Relaxed crystal structures

RuBe2 (P-62m), no spin, relaxed in r2SCAN:
{"group": "P-62m", "cell": {"a": 5.732, "c": 3.004}, "sites": [["Be", "3f", 0.2666, 0, 0], ["Ru", "3g", 0.6002, 0, 0.5], ["Be", "2c", "1/3", "2/3", 0], ["Be", "1b", 0, 0, 0.5]]}

MnCoBe4 (P63mc), relaxed in r2SCAN:
{"group": "P6_3mc", "cell": {"a": 4.206, "c": 6.852}, "sites": [["Mn", "2b", "1/3", "2/3", 0.062], ["Co", "2b", "1/3", "2/3", 0.4366], ["Be", "2a", 0, 0, 0], ["Be", "6c", 0.8301, 0.6602, 0.2503]]}

FeBe2 (P63/mmc), no spin, relaxed in r2SCAN:
{"group": "P6_3/mmc", "cell": {"a": 4.105, "c": 6.648}, "sites": [["Fe", "4f", "1/3", "2/3", 0.0618], ["Be", "2a", 0, 0, 0], ["Be", "6h", 0.8294, 0.6588, 0.25]]}

Mn2Be3Si (P63/mmc), relaxed in r2SCAN:
{"group": "P6_3/mmc", "cell": {"a": 4.281, "c": 7.212}, "sites": [["Mn", "4f", "1/3", "2/3", 0.0625], ["Si", "2a", 0, 0, 0], ["Be", "6h", 0.8263, 0.6526, 0.25]]}

Mn2Be3Ge (P63/mmc), relaxed in r2SCAN:
{"group": "P6_3/mmc", "cell": {"a": 4.431, "c": 7.451}, "sites": [["Mn", "4f", "1/3", "2/3", 0.0706], ["Ge", "2a", 0, 0, 0], ["Be", "6h", 0.8254, 0.6508, 0.25]]}

Mn2Be3Si (R-3m), relaxed in r2SCAN:
{"group": "R-3m", "cell": {"a": 4.323, "c": 10.957}, "sites": [["Mn", "6c", 0, 0, 0.3746], ["Si", "3a", 0, 0, 0], ["Be", "9d", 0.5, 0, 0.5]]}
